Relaxed structures from a DFT study of interstitial H near the interface of HfO2/SiO2 on Si(110)

They can include metastable forms and reference structures, such as a clean host or a free molecule. Learned potentials proposed many of the starting structures, and made any amorphous part.

A periodic cell (H9Hf68O260Si244, net moment 1 μB), relaxed in HSE06:
581
Lattice="10.8885 11.549 0 -10.8885 11.549 0 -0.6497 0.8591 35.8661" pbc="T T T"
Si 2.399 5.855 0.187
Si 2.399 17.404 0.187
Si -2.869 5.999 0.298
Si 1.175 7.909 0.331
Si -4.177 7.975 0.275
Si 6.712 7.973 0.277
Si -8.344 9.861 0.255
Si 2.547 9.86 0.255
Si -2.986 10.038 0.346
Si 7.903 10.038 0.347
Si -2.868 17.547 0.299
Si 1.175 19.458 0.33
Si -4.123 15.511 0.368
Si 6.764 15.511 0.367
Si -4.388 11.93 0.533
Si 6.501 11.93 0.532
Si -2.78 13.597 0.531
Si 8.108 13.598 0.531
Si -8.296 13.686 0.481
Si 2.59 13.685 0.479
Si 1.113 3.941 0.554
Si -9.652 11.776 0.57
Si 1.236 11.773 0.569
Si 1.112 15.49 0.553
Si 3.928 5.963 2.092
Si 3.927 17.512 2.092
Si -5.584 7.907 2.193
Si 5.306 7.907 2.197
Si -7.001 9.798 2.229
Si 3.888 9.797 2.23
Si -1.55 5.979 2.286
Si -0.167 7.917 2.293
Si -1.559 9.854 2.275
Si -5.536 15.617 2.285
Si 5.351 15.617 2.284
Si -1.55 17.528 2.287
Si -0.168 19.466 2.293
Si -1.56 21.402 2.276
Si -1.448 2.097 2.43
Si -5.709 11.753 2.408
Si 5.18 11.753 2.407
Si -1.448 13.646 2.431
Si -6.955 13.727 2.388
Si 3.932 13.726 2.387
Si -0.121 0.169 2.458
Si -0.194 4.056 2.457
Si -0.12 11.718 2.459
Si -0.193 15.605 2.457
Si 2.59 5.987 4.119
Si 2.59 17.536 4.119
Si -2.882 5.996 4.216
Si -4.271 7.893 4.168
Si 1.189 7.891 4.215
Si 6.618 7.893 4.171
Si -8.321 9.794 4.203
Si -2.895 9.808 4.213
Si 2.567 9.793 4.203
Si 7.993 9.808 4.215
Si -4.249 11.734 4.246
Si 6.64 11.734 4.246
Si -4.228 15.621 4.234
Si 6.66 15.621 4.233
Si -2.882 17.545 4.217
Si 1.189 19.44 4.215
Si 1.207 4.089 4.314
Si -9.641 11.733 4.31
Si 1.248 11.733 4.311
Si -8.348 13.707 4.273
Si -2.905 13.668 4.264
Si 2.541 13.706 4.273
Si 7.983 13.668 4.264
Si 1.208 15.638 4.314
Si -1.53 5.987 6.142
Si 3.913 5.978 6.096
Si -5.61 7.891 6.1
Si 5.278 7.89 6.102
Si -6.954 9.813 6.129
Si -1.53 9.81 6.144
Si 3.935 9.813 6.129
Si -5.611 11.748 6.149
Si 5.278 11.748 6.149
Si -5.605 15.611 6.137
Si 5.284 15.611 6.137
Si -1.529 17.536 6.143
Si 3.914 17.528 6.096
Si -1.53 21.359 6.146
Si -1.523 2.129 6.181
Si -0.168 4.067 6.223
Si -0.15 7.893 6.152
Si -0.17 11.741 6.162
Si 10.719 11.742 6.162
Si -6.955 13.685 6.159
Si -1.523 13.678 6.181
Si 3.933 13.685 6.159
Si -0.167 15.616 6.223
Si -0.15 19.442 6.152
Si -2.903 5.984 8.043
Si -4.28 7.89 8.03
Si 6.608 7.889 8.031
Si -9.663 11.745 8.028
Si 1.225 11.744 8.029
Si -2.903 17.533 8.043
Si 1.208 4.051 8.141
Si 2.576 5.965 8.065
Si 1.228 7.904 8.06
Si -8.307 9.824 8.064
Si -2.916 9.809 8.061
Si 2.582 9.824 8.064
Si 7.972 9.809 8.062
Si -4.258 11.753 8.065
Si 6.631 11.753 8.065
Si -8.317 13.682 8.074
Si -2.891 13.68 8.106
Si 2.572 13.681 8.074
Si 7.998 13.68 8.106
Si -4.253 15.601 8.062
Si 1.208 15.6 8.141
Si 6.635 15.601 8.061
Si 2.577 17.514 8.065
Si 1.228 19.453 8.06
Si -1.475 5.998 9.902
Si -5.645 7.887 9.95
Si -0.193 11.729 9.864
Si -1.475 17.547 9.902
Si -0.193 23.279 9.864
Si -1.486 2.124 10.012
Si 3.912 5.932 10.029
Si -0.14 7.918 9.964
Si 5.244 7.887 9.951
Si -6.981 9.827 10.027
Si -1.538 9.817 9.969
Si 3.908 9.827 10.027
Si -5.625 11.754 9.975
Si 5.264 11.754 9.975
Si -6.998 13.687 10.021
Si -1.486 13.673 10.012
Si 3.89 13.687 10.021
Si -5.585 15.578 10.001
Si 5.303 15.578 10.001
Si 3.912 17.481 10.029
Si -0.14 19.467 9.964
Si -1.538 21.366 9.969
Si -0.164 4.072 10.068
Si -0.164 15.621 10.068
Si -9.769 11.732 11.748
Si 1.119 11.732 11.748
Si -2.804 6 11.789
Si -4.188 7.88 11.774
Si 6.7 7.88 11.774
Si -4.223 11.77 11.847
Si 6.665 11.77 11.847
Si -8.524 13.718 11.847
Si 2.365 13.718 11.847
Si -4.036 15.574 11.796
Si 6.853 15.574 11.796
Si -2.804 17.549 11.789
Si 1.24 7.866 11.871
Si -2.859 9.825 11.928
Si 8.029 9.826 11.928
Si 1.24 19.415 11.871
Si 2.541 5.939 11.982
Si -8.374 9.843 11.961
Si 2.514 9.843 11.961
Si -2.787 13.608 11.972
Si 8.102 13.608 11.973
Si 2.541 17.488 11.982
Si 1.026 4.069 12.122
Si 1.026 15.618 12.122
Si -5.518 15.652 13.52
Si 5.371 15.652 13.52
Si -5.74 11.983 13.597
Si 5.149 11.983 13.597
Si -7.053 13.894 13.59
Si 3.836 13.894 13.59
Si -5.51 8.008 13.671
Si 5.379 8.008 13.671
Si -6.797 9.922 13.732
Si 4.091 9.922 13.732
Si -0.14 11.711 13.692
Si -0.14 23.26 13.692
Si -1.613 5.993 13.791
Si 4.069 6.006 13.791
Si -0.086 7.78 13.774
Si -1.406 9.687 13.827
Si -1.614 17.541 13.791
Si 4.069 17.555 13.791
Si -0.086 19.329 13.775
Si -1.406 21.236 13.827
Si -1.674 1.897 14.101
Si -0.453 3.989 14.138
Si -1.674 13.446 14.101
Si -0.453 15.538 14.138
O -9.668 11.863 14.664
O 1.22 11.862 14.664
H -5.022 12.231 14.848
H 5.866 12.231 14.848
H -2.603 6.203 14.885
H -2.603 17.751 14.885
O -4.543 8.338 14.956
O 6.345 8.338 14.956
O -7.595 14.334 15.117
O 3.294 14.334 15.117
O 0.82 7.795 15.179
O -5.256 15.509 15.187
O 5.633 15.509 15.187
O 0.82 19.344 15.179
O 3.51 5.477 15.281
O -2.147 9.333 15.263
O 3.51 17.026 15.281
O -2.147 20.882 15.263
O -7.044 9.704 15.357
O 3.845 9.704 15.357
O -2.645 13.024 15.392
O 8.244 13.024 15.393
O 0.233 4.227 15.647
O 0.232 15.776 15.647
Si -6.778 15.584 15.834
Si 4.11 15.584 15.834
Si -3.621 9.232 15.926
Si 7.268 9.232 15.926
O -4.04 10.793 16.106
O 6.848 10.793 16.107
Si -9.645 11.529 16.231
Si 1.244 11.529 16.231
O 0.421 10.145 16.365
O 0.422 21.694 16.365
Si 0.911 8.617 16.556
Si -3.269 12.135 16.621
Si 7.619 12.135 16.622
Si 0.911 20.165 16.556
Si -7.456 9.901 16.883
Si 3.432 9.902 16.883
O -8.202 11.341 16.917
O 2.686 11.341 16.918
O -10.387 12.687 17.012
O 0.502 12.687 17.012
Si -0.144 4.495 17.184
O 2.405 8.671 17.173
Si -0.145 16.044 17.184
O 2.406 20.22 17.172
O -1.5 5.375 17.348
O -3.703 8.496 17.345
O 7.185 8.497 17.345
O -1.501 16.923 17.347
O -6.84 15.47 17.422
O 4.049 15.47 17.422
O -4.348 12.969 17.521
O 6.541 12.969 17.522
O -2.099 11.652 17.633
O 8.79 11.652 17.633
O -0.06 8.027 17.675
O -0.059 19.576 17.675
O -0.474 3.159 18.023
O 1.041 5.252 17.986
O -0.475 14.708 18.023
O 1.04 16.801 17.985
O -6.377 9.912 18.088
O 4.511 9.912 18.088
Si 0.477 1.926 18.394
Si 0.477 13.475 18.394
O -3.84 5.89 18.639
O -3.841 17.439 18.638
Si -2.252 5.754 18.703
Si -2.253 17.303 18.703
O -8.956 13.862 19.001
O 1.932 13.863 19.001
Si -4.368 13.356 19.103
Si 6.521 13.356 19.103
O -1.908 7.329 19.153
Hf -4.034 7.942 19.174
Si -0.41 8.003 19.228
O -1.909 18.878 19.153
Hf -4.034 19.491 19.174
Si -0.411 19.551 19.228
O -3.582 14.722 19.337
O 7.307 14.722 19.338
Hf -7.236 15.266 19.337
Hf 3.653 15.266 19.337
Hf -1.765 11.136 19.487
Hf 9.123 11.136 19.488
O -0.106 1.015 19.636
Si 1.239 5.54 19.588
Si -6.662 9.488 19.647
Si 4.226 9.487 19.647
O -0.105 12.564 19.636
Si 1.238 17.088 19.588
O -6.113 7.914 19.665
O 4.775 7.913 19.664
O -5.875 13.609 19.744
O 5.014 13.609 19.744
O 2.824 5.566 19.816
O 2.823 17.115 19.816
O -3.167 9.628 19.875
O 7.721 9.628 19.875
O 0.583 6.983 19.977
O -0.511 9.441 19.962
O -3.618 12.169 19.963
O 7.27 12.169 19.964
O 0.583 18.531 19.977
O -0.512 20.989 19.962
O -1.899 4.99 20.085
O -8.15 9.806 20.131
O 2.738 9.806 20.131
O -1.899 16.539 20.084
O 0.566 4.372 20.47
O 0.565 15.921 20.47
O -5.874 16.338 20.498
O 5.014 16.338 20.498
Hf -3.898 4.557 20.72
O -5.646 10.136 20.717
O 5.242 10.136 20.717
Hf -3.898 16.106 20.72
O -4.19 6.727 21.009
O -4.191 18.276 21.009
Hf -9.276 13.012 21.064
Hf 1.613 13.011 21.064
O -7.887 14.497 21.122
O 3.001 14.497 21.122
Hf 4.489 6.649 21.416
Hf 4.491 18.198 21.417
O -1.852 11.292 21.526
O 9.037 11.291 21.526
Hf -3.971 10.769 21.593
Hf 6.917 10.768 21.593
O -7.715 12.033 21.793
O 3.174 12.033 21.793
Hf -0.796 4.663 21.921
Hf -0.797 16.215 21.921
O 3.091 7.971 22.023
O -10.166 11.202 21.983
O 0.722 11.202 21.983
Hf -6.297 13.653 21.973
Hf 4.591 13.653 21.973
O 3.092 19.521 22.023
O -1.345 7.457 22.099
Hf -8.402 10 22.14
Hf 2.486 10 22.14
O -4.5 14.615 22.058
O 6.388 14.616 22.059
O -1.346 19.004 22.099
Hf -0.896 9.44 22.23
Hf -0.896 20.987 22.23
O -2.815 5.034 22.515
O -2.817 16.583 22.515
O -3.098 9.216 22.591
O -5.231 12.009 22.624
O 5.658 12.008 22.623
O -3.098 20.764 22.592
O -1.444 2.886 22.7
O -1.443 14.437 22.701
O 1.012 2.161 22.815
O 3.398 5.582 22.788
Hf -3.155 7.129 22.808
O 1.012 13.709 22.815
O 3.398 17.132 22.788
Hf -3.156 18.677 22.808
O 0.948 8.786 22.94
O 0.948 20.334 22.939
O 0.515 5.556 22.982
O 0.517 17.105 22.982
O -5.283 7.399 23.1
O 5.605 7.398 23.1
Hf -0.752 12.433 23.234
Hf 10.138 12.432 23.235
Hf 1.78 6.98 23.447
Hf 1.781 18.53 23.447
O -7.133 14.444 23.713
O 3.755 14.445 23.713
Hf -3.315 14.455 23.75
Hf 7.573 14.454 23.75
O -7.106 10.02 23.759
O 3.782 10.019 23.759
O -1.095 10.499 23.89
O -2.658 12.53 23.877
O 8.231 12.528 23.879
O -1.094 22.046 23.89
O -4.914 16.232 24.452
O 5.974 16.232 24.452
Hf -6.878 16.391 24.526
Hf 4.01 16.391 24.526
Hf -6.012 8.49 24.62
Hf 4.876 8.49 24.62
O -4.611 10.123 24.63
O 6.277 10.123 24.63
Hf -5.924 11.676 24.573
Hf 4.963 11.675 24.572
O -2.559 6.715 24.749
Hf -8.979 13.848 24.731
Hf 1.908 13.849 24.73
O -2.559 18.262 24.749
O 3.331 7.11 24.83
O -4.837 13.417 24.804
O 6.05 13.416 24.802
O 3.332 18.66 24.83
O -10.691 12.705 25.005
O 0.196 12.706 25.004
O 2.089 4.279 25.263
O -7.76 12.329 25.252
O 3.127 12.329 25.251
O 2.088 15.828 25.264
O 0.689 6.802 25.358
Hf -2.615 10.533 25.407
Hf 8.273 10.533 25.407
O 0.689 18.351 25.357
O -2.944 3.518 25.647
O -2.943 15.067 25.648
Hf -3.745 5.444 26.012
O -5.028 7.085 25.998
O -1.21 9.192 25.985
Hf -3.746 16.992 26.013
O -5.028 18.633 25.998
O -1.213 20.739 25.985
Hf -1.093 7.32 26.114
Hf -1.093 18.867 26.113
O -1.989 12.018 26.466
O 8.903 12.016 26.466
O -6.388 9.227 26.592
O 4.499 9.226 26.592
O -5.647 11.804 26.633
O 5.239 11.804 26.633
O 3.894 5.412 26.652
Hf -4.449 13.893 26.745
Hf 6.437 13.895 26.744
O 3.893 16.962 26.652
Hf 1.755 5.677 26.801
Hf 1.754 17.227 26.801
O -9.287 13.603 26.881
O 1.6 13.603 26.881
Hf -10.984 12.074 27.047
Hf -0.097 12.075 27.046
O -3.531 9.864 27.08
O 7.356 9.866 27.08
O -6.48 14.111 27.209
O 4.406 14.113 27.209
O -2.306 6.131 27.324
O -2.306 17.68 27.325
O -9.155 10.836 27.373
O 1.732 10.837 27.372
Hf -7.641 12.352 27.408
Hf 3.246 12.352 27.407
O -4.658 15.821 27.411
O 6.229 15.822 27.41
Hf -6.434 7.337 27.459
Hf 4.454 7.336 27.46
O 0.146 4.68 27.572
O 2.441 7.542 27.606
O 0.145 16.229 27.571
O 2.441 19.092 27.605
Hf -5.182 10.209 27.913
Hf 5.704 10.209 27.913
O -0.132 7.422 27.98
O -0.13 18.971 27.979
Hf 1.115 9.041 28.27
Hf 1.117 20.59 28.272
Hf -6.49 15.737 28.428
Hf 4.398 15.739 28.427
O -0.423 1.764 28.476
O 2.459 4.558 28.471
O -0.494 10.461 28.485
O -4.054 13.164 28.508
O 6.837 13.167 28.504
O -0.424 13.314 28.475
O 2.458 16.107 28.471
O -0.494 22.008 28.486
Hf 1.037 3.052 28.698
Hf 1.036 14.602 28.697
O -5.554 8.506 28.935
O 5.335 8.505 28.935
Hf -1.12 5.679 28.98
O -6.606 11.438 29.012
O 4.281 11.438 29.011
Hf -1.12 17.228 28.98
O -5.987 17.615 29.03
O 4.901 17.616 29.031
O -8.258 13.385 29.263
O 2.628 13.385 29.262
O -2.634 4.627 29.731
O -2.832 11.295 29.687
O 8.056 11.296 29.685
O -2.633 16.176 29.732
Si -1.362 10.654 29.85
Si -1.363 22.202 29.85
Si -3.574 12.704 29.967
Si 7.316 12.706 29.963
O 0.192 4.343 30.135
O 1.741 8.96 30.075
O 0.192 15.892 30.134
O 1.744 20.508 30.076
O -6.211 14.846 30.326
O 4.675 14.848 30.326
O -1.637 9.189 30.372
O -1.641 20.738 30.372
O -1.164 6.75 30.643
Hf -5.53 7.231 30.635
Hf 5.359 7.229 30.635
Hf -6.787 12.69 30.587
Hf 4.1 12.692 30.585
O -2.557 13.748 30.633
O 8.333 13.748 30.631
O -1.159 18.3 30.643
O -0.452 11.503 30.873
O -4.863 12.458 30.899
O 6.025 12.463 30.894
O -0.454 23.052 30.873
O -3.668 7.584 31.026
O -3.665 19.125 31.023
Si -2.718 3.748 31.073
Si -2.718 15.297 31.074
Si -2.104 7.914 31.214
Si -2.104 19.461 31.214
O -6.899 8.397 31.384
O 3.985 8.392 31.379
Si 2.394 8.49 31.495
Si 2.397 20.04 31.497
O 0.427 2.324 31.653
Si 0.05 3.905 31.707
O 0.428 13.873 31.652
Si 0.051 15.454 31.706
Si -5.696 15.6 31.721
Si 5.192 15.601 31.72
O -6.049 17.148 31.705
O 4.841 17.149 31.706
O 1.787 7.051 31.919
O -4.1 15.455 31.882
O 6.788 15.454 31.88
O 1.792 18.599 31.919
O -1.501 4.089 32.109
O -7.593 11.784 32.129
O 3.296 11.785 32.128
Si -11.105 12.455 32.137
Si -0.216 12.455 32.137
O -1.5 15.637 32.11
O 1.101 4.668 32.663
O 1.997 9.523 32.658
O 1.102 16.217 32.663
O 1.996 21.071 32.66
O -1.907 8.319 32.768
H 6.205 10.182 32.843
O -6.458 14.669 32.831
O 4.43 14.669 32.83
O -1.908 19.865 32.767
O -1.6 12.661 32.941
O 9.288 12.661 32.942
Si -8.604 11.033 33.14
Si 2.285 11.033 33.14
O -10.022 11.794 33.117
O 0.868 11.795 33.117
Si 1.286 6.202 33.186
Si 1.288 17.751 33.185
O -0.181 6.621 33.682
O -0.179 18.171 33.681
Si -1.311 7.675 34.098
Si -1.31 19.223 34.098
O 2.27 6.415 34.477
Si -1.922 12.7 34.515
Si 8.969 12.704 34.517
Si -6.526 14.619 34.459
Si 4.362 14.619 34.458
O 2.271 17.963 34.478
O -8.142 10.935 34.703
O 2.747 10.935 34.703
O -2.467 6.886 34.902
H -5.725 8.801 34.949
O -2.712 11.335 34.908
O 8.187 11.337 34.916
O -2.736 14.041 34.938
O 8.151 14.043 34.938
O -8.067 14.626 34.944
O 2.821 14.625 34.943
O -2.466 18.433 34.903
O -0.631 8.828 35.008
H 5.154 8.793 34.959
O -5.846 13.251 35.012
O 5.043 13.251 35.011
O -5.765 15.965 34.966
O 5.123 15.965 34.966
O -0.632 20.376 35.008
O -0.502 1.26 35.242
O -0.507 12.796 35.245
H -0.482 4.624 35.283
H -0.484 16.173 35.283
